Relaxed structures from a DFT study of these cases:
- a 2-atom Rh cluster on α-cristobalite SiO2(101) with 4.9 Si-CH3 per nm²
- a single Rh adatom on α-cristobalite SiO2(101) with 4.9 Si-CH3 per nm²
- a 3-atom Rh cluster on α-cristobalite SiO2(101) with 4.9 Si-CH3 per nm²
- a 4-atom Rh cluster on α-cristobalite SiO2(101) with 4.9 Si-CH3 per nm²
- a 5-atom Rh cluster on α-cristobalite SiO2(101) with 4.9 Si-CH3 per nm²
- a 6-atom Rh cluster on α-cristobalite SiO2(101) with 4.9 Si-CH3 per nm²

They can include metastable forms and reference structures, such as a clean host or a free molecule. Learned potentials proposed many of the starting structures, and made any amorphous part.

A slab (C8H32O56RhSi32, net moment 1 μB), relaxed in r2SCAN+rVV10 with the first 40 atoms held:
129
Lattice="12.8567 0 0 -2.0524 12.6918 0 0 0 27.8" pbc="T T F"
H 7.08 2.814 2
H 3.353 5.987 2
H -0.375 9.16 2
H 8.755 12.333 2
H 1.73 0.184 2.474
H 10.859 3.357 2.474
H 7.132 6.53 2.474
H 3.405 9.703 2.474
O 5.86 1.102 3.332
O 2.133 4.275 3.332
O 11.262 7.448 3.332
O 7.535 10.621 3.332
Si 6.589 2.542 3.355
Si 2.862 5.715 3.355
Si -0.866 8.888 3.355
Si 8.264 12.061 3.355
Si 2.254 0.294 3.843
O 9.266 0.518 3.774
Si 11.383 3.467 3.843
O 5.539 3.691 3.774
Si 7.656 6.64 3.843
O 1.812 6.864 3.774
Si 3.929 9.813 3.843
O 10.942 10.037 3.774
O 0 2.816 3.898
O 9.129 5.989 3.898
O 5.402 9.162 3.898
O 1.675 12.335 3.898
Si 5.232 0.017 4.345
O 2.383 1.84 4.29
Si 1.505 3.19 4.345
O 11.512 5.013 4.29
Si 10.634 6.363 4.345
O 7.785 8.186 4.29
Si 6.907 9.536 4.345
O 4.058 11.359 4.29
O 7.806 2.577 4.414
O 4.078 5.75 4.414
O 0.351 8.923 4.414
O 9.48 12.096 4.414
Si 9.102 1.722 4.84
Si 5.374 4.891 4.846
Si 1.648 8.064 4.838
Si 10.78 11.242 4.841
O 10.408 2.672 4.865
O 6.68 5.846 4.864
O 2.952 9.019 4.865
O -0.773 12.195 4.866
O 5.293 0.617 5.846
O 1.543 3.831 5.829
O 10.669 6.971 5.845
O 6.944 10.146 5.845
O 8.885 1.126 6.319
O 5.157 4.294 6.324
O 1.427 7.453 6.311
O 10.594 10.657 6.335
Si 4.758 0.389 7.35
O 0.205 2.19 7.342
Si 1.001 3.598 7.329
Si 10.12 6.732 7.343
Si 6.402 9.889 7.343
O 9.337 5.323 7.397
O 5.653 8.461 7.386
O 1.917 11.673 7.412
O 3.747 1.586 7.723
O -0.03 4.77 7.741
O 9.112 7.93 7.738
O 11.009 0.634 7.808
Si 9.538 1.3 7.784
Si 5.769 4.433 7.813
O 3.538 6.931 7.817
Si 2.084 7.627 7.773
Si -1.639 10.812 7.812
O 5.375 11.064 7.757
O 7.24 3.758 7.854
O -0.174 10.155 7.913
O 9.678 2.855 8.212
O 5.948 5.991 8.235
O 2.264 9.187 8.153
O -1.496 12.392 8.217
Si 12.484 1.06 8.346
O 5.96 0.406 8.437
O 2.215 3.65 8.393
Si 8.728 4.168 8.363
O 11.327 6.776 8.424
Si 5.023 7.321 8.355
O 7.611 9.94 8.422
Si 1.347 10.507 8.381
O 8.581 0.54 8.836
O 4.78 3.703 8.849
Si -0.196 5.947 8.848
O 1.095 6.931 8.842
Si 3.464 2.714 8.875
Si 8.935 9.101 8.851
O 10.221 10.098 8.854
Si 5.234 12.254 8.856
Rh 1.889 0.782 9.723
C 12.355 1.552 10.127
C 8.657 4.712 10.126
C 4.924 7.886 10.11
H 11.969 2.57 10.192
H 4.093 8.585 10.223
C 1.391 10.954 10.168
H 7.8 5.374 10.269
H 9.55 5.252 10.44
H 5.831 8.389 10.446
H 0.608 11.701 10.446
H 2.353 11.369 10.469
H 11.66 0.882 10.64
C -0.35 5.304 10.568
H 7.978 7.691 10.633
C 8.773 8.431 10.557
C 5.122 11.607 10.577
C 3.443 2.189 10.664
H 11.638 4.66 10.702
H 4.387 10.813 10.689
H 0.436 1.538 10.758
H 8.527 3.849 10.784
H 0.543 4.733 10.832
H 4.738 7.036 10.77
H 1.192 10.067 10.777
H 4.435 1.815 10.925
H 9.709 7.951 10.854
H 6.096 11.202 10.864
H 2.711 1.424 11.158
H 3.249 3.087 11.258
H -0.436 6.135 11.272
H 8.567 9.232 11.27
H 4.875 12.407 11.278

A slab (C8H32O56RhSi32, net moment 1 μB), relaxed in PBEsol with the first 40 atoms held:
129
Lattice="12.8567 0 0 -2.0524 12.6918 0 0 0 27.8" pbc="T T F"
H 7.08 2.814 2
H 3.353 5.987 2
H -0.375 9.16 2
H 8.755 12.333 2
H 1.73 0.184 2.474
H 10.859 3.357 2.474
H 7.132 6.53 2.474
H 3.405 9.703 2.474
O 5.86 1.102 3.332
O 2.133 4.275 3.332
O 11.262 7.448 3.332
O 7.535 10.621 3.332
Si 6.589 2.542 3.355
Si 2.862 5.715 3.355
Si -0.866 8.888 3.355
Si 8.264 12.061 3.355
Si 2.254 0.294 3.843
O 9.266 0.518 3.774
Si 11.383 3.467 3.843
O 5.539 3.691 3.774
Si 7.656 6.64 3.843
O 1.812 6.864 3.774
Si 3.929 9.813 3.843
O 10.942 10.037 3.774
O 0 2.816 3.898
O 9.129 5.989 3.898
O 5.402 9.162 3.898
O 1.675 12.335 3.898
Si 5.232 0.017 4.345
O 2.383 1.84 4.29
Si 1.505 3.19 4.345
O 11.512 5.013 4.29
Si 10.634 6.363 4.345
O 7.785 8.186 4.29
Si 6.907 9.536 4.345
O 4.058 11.359 4.29
O 7.806 2.577 4.414
O 4.078 5.75 4.414
O 0.351 8.923 4.414
O 9.48 12.096 4.414
Si 9.106 1.721 4.853
O 10.414 2.675 4.881
Si 5.377 4.89 4.86
O 6.686 5.847 4.881
Si 1.651 8.064 4.852
O 2.959 9.02 4.882
Si 10.784 11.241 4.853
O -0.766 12.196 4.883
O 1.541 3.821 5.843
O 5.288 0.612 5.857
O 10.665 6.961 5.859
O 6.938 10.133 5.86
O 8.898 1.128 6.344
O 5.155 4.298 6.347
O 1.426 7.461 6.336
O 10.594 10.665 6.358
Si 0.996 3.592 7.35
Si 4.752 0.374 7.368
O 0.187 2.187 7.375
O 9.326 5.317 7.436
Si 10.117 6.727 7.368
O 5.658 8.443 7.433
Si 6.402 9.879 7.37
O 1.924 11.645 7.431
O 3.714 1.562 7.736
Si 9.543 1.299 7.823
Si 5.76 4.42 7.849
O -0.04 4.773 7.753
Si 2.083 7.624 7.809
O 9.109 7.935 7.76
Si -1.632 10.812 7.842
O 5.364 11.056 7.781
O 11.015 0.62 7.874
O 7.235 3.738 7.894
O 3.536 6.913 7.855
O -0.171 10.134 7.945
O 2.276 9.18 8.22
O 9.687 2.855 8.268
O 5.945 5.974 8.306
O -1.466 12.396 8.262
Si 12.493 1.064 8.412
O 2.208 3.653 8.425
Si 8.72 4.166 8.418
Si 5.018 7.312 8.416
Si 1.347 10.503 8.434
O 5.952 0.412 8.465
O 11.323 6.781 8.46
O 7.613 9.951 8.456
O 8.578 0.537 8.877
Si 3.445 2.686 8.906
O 4.773 3.67 8.884
Si -0.201 5.937 8.883
O 1.095 6.924 8.887
Si 8.937 9.101 8.887
O 10.225 10.106 8.896
Si 5.226 12.247 8.889
Rh 1.885 0.767 9.756
C 12.414 1.52 10.207
C 8.645 4.705 10.184
C 4.914 7.874 10.174
C 1.377 10.958 10.221
H 12.132 2.578 10.32
H 7.812 5.414 10.315
H 4.122 8.634 10.273
H 9.569 5.201 10.515
H 5.856 8.314 10.532
H 2.359 11.336 10.539
H 0.613 11.756 10.477
C -0.362 5.285 10.603
C 8.775 8.442 10.602
C 5.103 11.613 10.618
H 11.666 0.886 10.715
C 3.403 2.14 10.689
H 11.61 4.643 10.728
H 7.962 7.706 10.686
H 4.337 10.833 10.736
H 0.512 1.381 10.847
H 8.46 3.838 10.837
H 4.655 7.026 10.825
H 1.12 10.077 10.832
H 0.532 4.698 10.865
H 9.713 7.948 10.899
H 6.073 11.178 10.906
H 4.4 1.755 10.96
H 2.654 1.355 11.195
H 3.196 3.033 11.301
H -0.44 6.12 11.316
H 8.582 9.259 11.313
H 4.878 12.433 11.318

A slab (C8H32O56RhSi32, net moment 1 μB), relaxed in rev-vdW-DF2 with the first 40 atoms held:
129
Lattice="12.8567 0 0 -2.0524 12.6918 0 0 0 27.8" pbc="T T F"
H 7.08 2.814 2
H 3.353 5.987 2
H -0.375 9.16 2
H 8.755 12.333 2
H 1.73 0.184 2.474
H 10.859 3.357 2.474
H 7.132 6.53 2.474
H 3.405 9.703 2.474
O 5.86 1.102 3.332
O 2.133 4.275 3.332
O 11.262 7.448 3.332
O 7.535 10.621 3.332
Si 6.589 2.542 3.355
Si 2.862 5.715 3.355
Si -0.866 8.888 3.355
Si 8.264 12.061 3.355
Si 2.254 0.294 3.843
O 9.266 0.518 3.774
Si 11.383 3.467 3.843
O 5.539 3.691 3.774
Si 7.656 6.64 3.843
O 1.812 6.864 3.774
Si 3.929 9.813 3.843
O 10.942 10.037 3.774
O 0 2.816 3.898
O 9.129 5.989 3.898
O 5.402 9.162 3.898
O 1.675 12.335 3.898
Si 5.232 0.017 4.345
O 2.383 1.84 4.29
Si 1.505 3.19 4.345
O 11.512 5.013 4.29
Si 10.634 6.363 4.345
O 7.785 8.186 4.29
Si 6.907 9.536 4.345
O 4.058 11.359 4.29
O 7.806 2.577 4.414
O 4.078 5.75 4.414
O 0.351 8.923 4.414
O 9.48 12.096 4.414
Si 9.103 1.718 4.857
O 10.416 2.673 4.892
Si 5.375 4.887 4.865
O 6.688 5.846 4.891
Si 1.65 8.06 4.856
O 2.96 9.02 4.892
Si 10.782 11.239 4.86
O -0.764 12.196 4.893
O 1.547 3.834 5.842
O 5.298 0.622 5.858
O 10.672 6.974 5.859
O 6.945 10.149 5.859
O 8.87 1.108 6.341
O 5.147 4.277 6.347
O 1.415 7.435 6.332
O 10.585 10.652 6.363
Si 0.997 3.596 7.349
Si 4.758 0.386 7.37
O 0.205 2.174 7.359
O 9.338 5.309 7.423
Si 10.118 6.731 7.366
O 5.661 8.442 7.415
Si 6.4 9.886 7.367
O 1.926 11.654 7.433
O 3.722 1.58 7.737
O 11.021 0.584 7.812
Si 9.549 1.275 7.806
Si 5.778 4.405 7.842
O -0.053 4.766 7.764
O 3.551 6.879 7.828
Si 2.099 7.601 7.796
O 9.092 7.928 7.76
Si -1.625 10.792 7.845
O 5.35 11.057 7.782
O 7.252 3.707 7.87
O -0.159 10.111 7.925
O 9.719 2.836 8.241
O 2.309 9.167 8.179
O 5.984 5.967 8.275
O -1.458 12.38 8.269
Si 12.487 1.045 8.38
O 2.208 3.662 8.435
Si 8.739 4.142 8.398
Si 5.034 7.293 8.392
Si 1.365 10.48 8.413
O 5.954 0.422 8.48
O 11.32 6.791 8.469
O 7.607 9.957 8.464
O 8.594 0.527 8.885
Si 3.452 2.7 8.916
O 4.789 3.681 8.899
Si -0.201 5.942 8.892
O 1.108 6.921 8.889
Si 8.93 9.095 8.894
O 10.234 10.088 8.907
Si 5.228 12.248 8.9
Rh 1.886 0.769 9.784
C 12.323 1.53 10.169
H 11.942 2.559 10.236
C 8.648 4.664 10.176
C 4.906 7.839 10.16
C 1.383 10.897 10.216
H 7.803 5.353 10.318
H 4.098 8.577 10.266
H 9.56 5.17 10.52
H 5.833 8.294 10.536
H 0.624 11.684 10.484
C -0.346 5.3 10.623
C 8.769 8.424 10.611
H 2.361 11.261 10.556
C 5.117 11.603 10.633
H 11.615 0.851 10.669
C 3.425 2.174 10.716
H 7.972 7.673 10.69
H 4.379 10.801 10.749
H 0.406 1.503 10.814
H 8.478 3.783 10.813
H 11.644 4.64 10.763
H 4.662 6.975 10.796
H 1.119 10.001 10.8
H 0.563 4.738 10.886
H 9.715 7.95 10.911
H 6.1 11.201 10.922
H 4.422 1.792 10.984
H 2.682 1.405 11.226
H 3.225 3.079 11.311
H -0.44 6.14 11.327
H 8.555 9.234 11.324
H 4.865 12.414 11.333

A slab (C8H32O56Rh2Si32, net moment 2 μB), relaxed in r2SCAN+rVV10 with the first 40 atoms held:
130
Lattice="12.8567 0 0 -2.0524 12.6918 0 0 0 27.8" pbc="T T F"
H 7.08 2.814 2
H 3.353 5.987 2
H -0.375 9.16 2
H 8.755 12.333 2
H 1.73 0.184 2.474
H 10.859 3.357 2.474
H 7.132 6.53 2.474
H 3.405 9.703 2.474
O 5.86 1.102 3.332
O 2.133 4.275 3.332
O 11.262 7.448 3.332
O 7.535 10.621 3.332
Si 6.589 2.542 3.355
Si 2.862 5.715 3.355
Si -0.866 8.888 3.355
Si 8.264 12.061 3.355
Si 2.254 0.294 3.843
O 9.266 0.518 3.774
Si 11.383 3.467 3.843
O 5.539 3.691 3.774
Si 7.656 6.64 3.843
O 1.812 6.864 3.774
Si 3.929 9.813 3.843
O 10.942 10.037 3.774
O 0 2.816 3.898
O 9.129 5.989 3.898
O 5.402 9.162 3.898
O 1.675 12.335 3.898
Si 5.232 0.017 4.345
O 2.383 1.84 4.29
Si 1.505 3.19 4.345
O 11.512 5.013 4.29
Si 10.634 6.363 4.345
O 7.785 8.186 4.29
Si 6.907 9.536 4.345
O 4.058 11.359 4.29
O 7.806 2.577 4.414
O 4.078 5.75 4.414
O 0.351 8.923 4.414
O 9.48 12.096 4.414
Si 9.102 1.719 4.839
Si 5.378 4.891 4.842
Si 1.643 8.068 4.837
Si 10.779 11.242 4.838
O 10.406 2.671 4.86
O 6.677 5.851 4.861
O 2.954 9.014 4.864
O -0.773 12.193 4.861
O 5.287 0.646 5.834
O 1.551 3.833 5.831
O 10.657 6.932 5.855
O 6.96 10.124 5.853
O 8.902 1.102 6.313
O 5.221 4.266 6.318
O 1.377 7.502 6.321
O 10.585 10.664 6.327
Si 4.776 0.452 7.35
Si 1.02 3.626 7.339
O 0.225 2.226 7.389
Si 10.203 6.817 7.395
Si 6.456 9.992 7.377
O 1.968 11.724 7.442
O 5.626 8.63 7.567
O 3.761 1.643 7.738
O 9.46 5.422 7.693
O 3.556 7.005 7.658
O 9.211 8.05 7.707
O 5.49 11.235 7.713
O 11.025 0.628 7.824
Si 9.577 1.343 7.759
Si 5.851 4.525 7.785
O 0.019 4.824 7.753
Si 2.096 7.68 7.75
O -0.141 10.19 7.816
Si -1.593 10.889 7.774
O 7.324 3.885 7.911
O 9.764 2.914 8.058
O 5.971 6.107 8.07
O -1.423 12.452 8.15
O 2.272 9.23 8.18
Si 12.51 1.048 8.337
Si 4.99 7.362 8.323
O 5.996 0.517 8.414
O 2.237 3.645 8.408
O 11.48 6.947 8.384
O 7.683 10.026 8.439
Si 1.344 10.553 8.365
Si 8.814 4.172 8.495
Si 3.575 2.825 8.838
O 4.852 3.829 8.848
Si -0.127 6.015 8.849
Si 9.023 9.2 8.834
Si 5.274 12.379 8.843
O 8.6 0.696 8.876
O 1.214 6.931 8.874
O 10.292 10.208 8.867
C 12.44 1.565 10.107
C 4.697 7.623 10.137
C 1.251 11.04 10.142
H 11.659 2.318 10.236
H 0.461 11.781 10.277
H 8.053 3.174 10.446
C 8.781 3.991 10.363
H 3.931 8.376 10.352
H 0.521 1.999 10.454
C 3.418 2.155 10.546
H 4.305 6.672 10.55
C 8.969 8.46 10.522
H 4.342 10.846 10.524
H 2.18 11.471 10.515
C 5.095 11.636 10.519
H 2.638 1.398 10.623
H 11.556 4.779 10.627
C -0.39 5.375 10.554
Rh 8.683 6.155 10.557
H 12.195 0.714 10.746
H 7.986 7.876 10.722
H 9.907 7.891 10.687
H 5.607 8.028 10.697
H 4.363 1.694 10.842
H 9.721 3.616 10.773
H 1.003 10.172 10.758
H 6.046 11.193 10.824
H 0.452 4.75 10.861
H 8.278 4.657 11.243
Rh 6.414 6.442 11.244
H 3.197 2.952 11.26
H -0.477 6.2 11.264
H 8.944 9.197 11.326
H 4.815 12.38 11.267

A slab (C8H32O56Rh2Si32, net moment 4 μB), relaxed in r2SCAN+rVV10 with the first 40 atoms held:
130
Lattice="12.8567 0 0 -2.0524 12.6918 0 0 0 27.8" pbc="T T F"
H 7.08 2.814 2
H 3.353 5.987 2
H -0.375 9.16 2
H 8.755 12.333 2
H 1.73 0.184 2.474
H 10.859 3.357 2.474
H 7.132 6.53 2.474
H 3.405 9.703 2.474
O 5.86 1.102 3.332
O 2.133 4.275 3.332
O 11.262 7.448 3.332
O 7.535 10.621 3.332
Si 6.589 2.542 3.355
Si 2.862 5.715 3.355
Si -0.866 8.888 3.355
Si 8.264 12.061 3.355
Si 2.254 0.294 3.843
O 9.266 0.518 3.774
Si 11.383 3.467 3.843
O 5.539 3.691 3.774
Si 7.656 6.64 3.843
O 1.812 6.864 3.774
Si 3.929 9.813 3.843
O 10.942 10.037 3.774
O 0 2.816 3.898
O 9.129 5.989 3.898
O 5.402 9.162 3.898
O 1.675 12.335 3.898
Si 5.232 0.017 4.345
O 2.383 1.84 4.29
Si 1.505 3.19 4.345
O 11.512 5.013 4.29
Si 10.634 6.363 4.345
O 7.785 8.186 4.29
Si 6.907 9.536 4.345
O 4.058 11.359 4.29
O 7.806 2.577 4.414
O 4.078 5.75 4.414
O 0.351 8.923 4.414
O 9.48 12.096 4.414
Si 9.103 1.719 4.842
Si 5.375 4.894 4.843
Si 1.648 8.066 4.842
Si 10.777 11.239 4.844
O 10.409 2.672 4.867
O 6.682 5.844 4.869
O 2.953 9.02 4.866
O -0.774 12.192 4.866
O 5.293 0.624 5.841
O 1.543 3.811 5.839
O 10.682 6.985 5.84
O 6.946 10.167 5.837
O 8.884 1.117 6.319
O 5.17 4.309 6.34
O 1.439 7.458 6.318
O 10.563 10.645 6.326
Si 4.762 0.386 7.344
Si 1.016 3.562 7.343
O 9.385 5.293 7.35
Si 10.144 6.719 7.339
O 5.662 8.468 7.342
Si 6.415 9.897 7.338
O 0.285 2.128 7.405
O 1.911 11.681 7.415
O 3.761 1.603 7.712
O 11.017 0.603 7.795
Si 9.55 1.277 7.781
Si 5.836 4.49 7.796
O -0.009 4.729 7.768
O 3.549 6.949 7.831
Si 2.088 7.637 7.785
O 9.111 7.885 7.76
O -0.178 10.118 7.819
Si -1.642 10.797 7.795
O 5.382 11.058 7.779
O 7.282 3.792 7.868
O 9.705 2.832 8.199
O 2.255 9.198 8.179
O -1.481 12.351 8.229
O 5.961 6.031 8.258
O 5.971 0.424 8.418
Si 12.494 0.985 8.359
O 2.25 3.619 8.397
Si 8.794 4.168 8.359
O 11.348 6.746 8.423
Si 5.03 7.372 8.359
O 7.63 9.924 8.408
Si 1.306 10.507 8.359
O 8.592 0.531 8.841
Si 3.536 2.74 8.835
O 1.108 6.915 8.842
O 10.245 10.05 8.845
O 4.851 3.743 8.884
Si -0.177 5.923 8.864
Si 8.944 9.075 8.857
Si 5.233 12.26 8.867
C 12.373 1.528 10.117
C 8.788 4.737 10.107
C 4.941 7.998 10.085
C 1.222 10.995 10.134
H 11.563 2.253 10.222
H 4.144 8.741 10.155
H 7.998 5.474 10.271
H 0.39 11.684 10.296
H 9.735 5.197 10.395
H 5.87 8.466 10.413
H 2.556 1.26 10.501
H 0.43 1.994 10.488
C 3.335 2.026 10.517
H 2.132 11.482 10.487
C -0.308 5.282 10.584
C 8.765 8.439 10.573
C 5.059 11.659 10.596
H 11.798 4.5 10.691
H 7.948 7.725 10.681
H 4.245 10.946 10.72
H 12.141 0.675 10.758
H 8.588 3.905 10.787
H 4.715 7.183 10.781
H 1.046 10.112 10.753
H 4.259 1.548 10.851
H 0.657 4.868 10.887
H 9.687 7.939 10.879
H 5.983 11.169 10.911
Rh 5.298 4.422 11.057
H 3.056 2.776 11.263
H -0.553 6.088 11.278
H 8.589 9.263 11.268
H 4.883 12.502 11.268
Rh 5.653 4.996 13.158

A slab (C8H32O56Rh2Si32, net moment 4 μB), relaxed in r2SCAN+rVV10 with the first 40 atoms held:
130
Lattice="12.8567 0 0 -2.0524 12.6918 0 0 0 27.8" pbc="T T F"
H 7.08 2.814 2
H 3.353 5.987 2
H -0.375 9.16 2
H 8.755 12.333 2
H 1.73 0.184 2.474
H 10.859 3.357 2.474
H 7.132 6.53 2.474
H 3.405 9.703 2.474
O 5.86 1.102 3.332
O 2.133 4.275 3.332
O 11.262 7.448 3.332
O 7.535 10.621 3.332
Si 6.589 2.542 3.355
Si 2.862 5.715 3.355
Si -0.866 8.888 3.355
Si 8.264 12.061 3.355
Si 2.254 0.294 3.843
O 9.266 0.518 3.774
Si 11.383 3.467 3.843
O 5.539 3.691 3.774
Si 7.656 6.64 3.843
O 1.812 6.864 3.774
Si 3.929 9.813 3.843
O 10.942 10.037 3.774
O 0 2.816 3.898
O 9.129 5.989 3.898
O 5.402 9.162 3.898
O 1.675 12.335 3.898
Si 5.232 0.017 4.345
O 2.383 1.84 4.29
Si 1.505 3.19 4.345
O 11.512 5.013 4.29
Si 10.634 6.363 4.345
O 7.785 8.186 4.29
Si 6.907 9.536 4.345
O 4.058 11.359 4.29
O 7.806 2.577 4.414
O 4.078 5.75 4.414
O 0.351 8.923 4.414
O 9.48 12.096 4.414
Si 9.102 1.72 4.843
Si 5.375 4.893 4.844
Si 1.648 8.065 4.842
Si 10.777 11.239 4.844
O 10.409 2.672 4.867
O 6.681 5.848 4.867
O 2.955 9.018 4.867
O -0.774 12.19 4.87
O 5.285 0.657 5.832
O 1.537 3.805 5.843
O 10.692 6.979 5.839
O 6.941 10.158 5.836
O 8.893 1.116 6.322
O 5.167 4.302 6.328
O 1.429 7.471 6.322
O 10.577 10.642 6.338
Si 4.744 0.376 7.327
Si 10.168 6.724 7.342
Si 6.437 9.913 7.347
O 1.944 11.636 7.307
O 0.256 2.128 7.397
Si 1.013 3.555 7.35
O 9.402 5.309 7.399
O 5.725 8.472 7.442
O 9.133 7.908 7.727
O 11.002 0.593 7.833
Si 9.542 1.285 7.791
O 3.702 1.528 7.766
O 7.29 3.777 7.818
Si 5.823 4.45 7.797
O -0.011 4.728 7.776
O 3.574 6.959 7.778
Si 2.104 7.63 7.78
Si -1.61 10.814 7.793
O 5.399 11.068 7.774
O -0.151 10.134 7.864
O 9.713 2.839 8.204
O 5.973 6 8.245
O 2.268 9.185 8.2
O -1.497 12.355 8.247
Si 1.363 10.526 8.34
O 5.946 0.398 8.413
Si 12.482 0.999 8.374
O 2.24 3.588 8.407
Si 8.776 4.16 8.36
O 11.381 6.784 8.412
Si 5.043 7.329 8.371
O 7.697 10.001 8.37
O 8.562 0.559 8.849
O 4.859 3.688 8.843
O 1.151 6.883 8.843
Si 8.944 9.077 8.827
Si 3.548 2.729 8.855
Si -0.162 5.927 8.872
O 10.312 10.003 8.876
Si 5.221 12.264 8.864
C 12.394 1.546 10.131
C 8.693 4.684 10.125
C 4.878 7.857 10.131
C 1.373 11.158 10.068
H 4.035 8.545 10.229
H 0.506 11.8 10.244
H 11.567 2.247 10.259
H 7.884 5.402 10.266
H 2.265 11.751 10.277
H 0.448 2.044 10.463
H 9.616 5.147 10.475
H 7.834 7.694 10.482
H 5.763 8.361 10.521
C 8.67 8.397 10.514
C 3.364 2.108 10.577
C -0.343 5.298 10.588
C 5.065 11.618 10.58
H 2.553 1.389 10.683
H 11.722 4.556 10.686
H 4.3 10.848 10.672
H 12.216 0.689 10.786
H 8.485 3.819 10.76
H 4.673 6.991 10.765
Rh -1.308 9.343 10.774
H 1.322 10.344 10.797
H 4.287 1.618 10.895
H 0.593 4.837 10.911
H 9.536 7.837 10.89
H 6.019 11.186 10.89
H 8.437 9.175 11.243
H 3.176 2.939 11.26
H -0.561 6.133 11.262
H 4.824 12.423 11.278
Rh -0.634 8.936 12.851

A slab (C8H32O56Rh2Si32, net moment 2 μB), relaxed in r2SCAN+rVV10 with the first 40 atoms held:
130
Lattice="12.8567 0 0 -2.0524 12.6918 0 0 0 27.8" pbc="T T F"
H 7.08 2.814 2
H 3.353 5.987 2
H -0.375 9.16 2
H 8.755 12.333 2
H 1.73 0.184 2.474
H 10.859 3.357 2.474
H 7.132 6.53 2.474
H 3.405 9.703 2.474
O 5.86 1.102 3.332
O 2.133 4.275 3.332
O 11.262 7.448 3.332
O 7.535 10.621 3.332
Si 6.589 2.542 3.355
Si 2.862 5.715 3.355
Si -0.866 8.888 3.355
Si 8.264 12.061 3.355
Si 2.254 0.294 3.843
O 9.266 0.518 3.774
Si 11.383 3.467 3.843
O 5.539 3.691 3.774
Si 7.656 6.64 3.843
O 1.812 6.864 3.774
Si 3.929 9.813 3.843
O 10.942 10.037 3.774
O 0 2.816 3.898
O 9.129 5.989 3.898
O 5.402 9.162 3.898
O 1.675 12.335 3.898
Si 5.232 0.017 4.345
O 2.383 1.84 4.29
Si 1.505 3.19 4.345
O 11.512 5.013 4.29
Si 10.634 6.363 4.345
O 7.785 8.186 4.29
Si 6.907 9.536 4.345
O 4.058 11.359 4.29
O 7.806 2.577 4.414
O 4.078 5.75 4.414
O 0.351 8.923 4.414
O 9.48 12.096 4.414
Si 9.105 1.725 4.845
Si 5.378 4.892 4.84
Si 1.648 8.067 4.84
Si 10.776 11.234 4.835
O 10.412 2.673 4.867
O 6.677 5.851 4.864
O 2.954 9.02 4.864
O -0.778 12.192 4.866
O 5.289 0.643 5.838
O 10.669 6.998 5.827
O 6.975 10.165 5.837
O 1.489 3.783 5.858
O 8.91 1.171 6.348
O 5.194 4.27 6.315
O 1.447 7.466 6.32
O 10.567 10.572 6.29
Si 4.785 0.357 7.345
Si 6.474 9.868 7.341
O 1.98 11.623 7.349
Si 1.092 3.575 7.413
O 9.556 5.273 7.444
Si 10.223 6.739 7.352
O 5.76 8.426 7.352
O 0.39 2.136 7.605
O 7.428 3.816 7.698
Si 5.933 4.418 7.745
O 3.618 6.942 7.737
O -0.117 10.055 7.747
Si -1.583 10.729 7.729
O 11.074 0.64 7.768
Si 9.584 1.267 7.809
O 3.755 1.51 7.805
Si 2.153 7.618 7.764
O 9.145 7.853 7.8
O 5.411 10.997 7.784
O 0.052 4.71 7.906
O -1.406 12.295 8.073
O 6.02 5.972 8.188
O 2.314 9.172 8.196
O 2.412 3.683 8.345
O 11.513 6.904 8.319
Si 5.096 7.299 8.308
Si 1.353 10.477 8.307
O 6.018 0.375 8.399
Si 12.565 0.891 8.367
O 9.712 2.792 8.378
Si 8.853 4.2 8.439
O 7.696 9.925 8.407
O 8.649 0.448 8.834
Si 3.654 2.759 8.842
O 5.032 3.619 8.827
O 1.23 6.873 8.849
O 10.318 10.03 8.828
Si -0.134 5.983 8.898
Si 9.005 9.073 8.864
Si 5.267 12.206 8.857
H 7.604 5.607 10.008
C 8.263 4.746 10.133
C 4.986 7.852 10.065
C 1.225 11.058 10.054
H 0.493 11.867 10.118
C 12.451 1.065 10.205
H 4.173 8.573 10.178
Rh 10.401 5.201 10.448
H 5.903 8.331 10.41
H 2.173 11.44 10.434
Rh 10.912 2.832 10.527
H 7.657 3.897 10.465
H 11.527 0.594 10.583
H -0.261 2.143 10.588
C 3.378 2.187 10.571
C 8.855 8.446 10.59
C 5.106 11.589 10.584
H 0.413 0.569 10.733
H 2.451 1.619 10.66
C -0.242 5.646 10.721
H 4.777 7.003 10.72
H 8.008 7.774 10.722
H 0.894 10.249 10.709
H 4.279 10.893 10.711
H 9.762 7.882 10.845
H 4.199 1.546 10.896
H 0.618 4.993 10.908
H 6.026 11.068 10.859
H 8.851 4.91 11.147
H -0.051 6.593 11.234
H 3.321 3.035 11.256
H 8.761 9.263 11.309
H 4.973 12.418 11.283
H 11.843 5.077 11.4
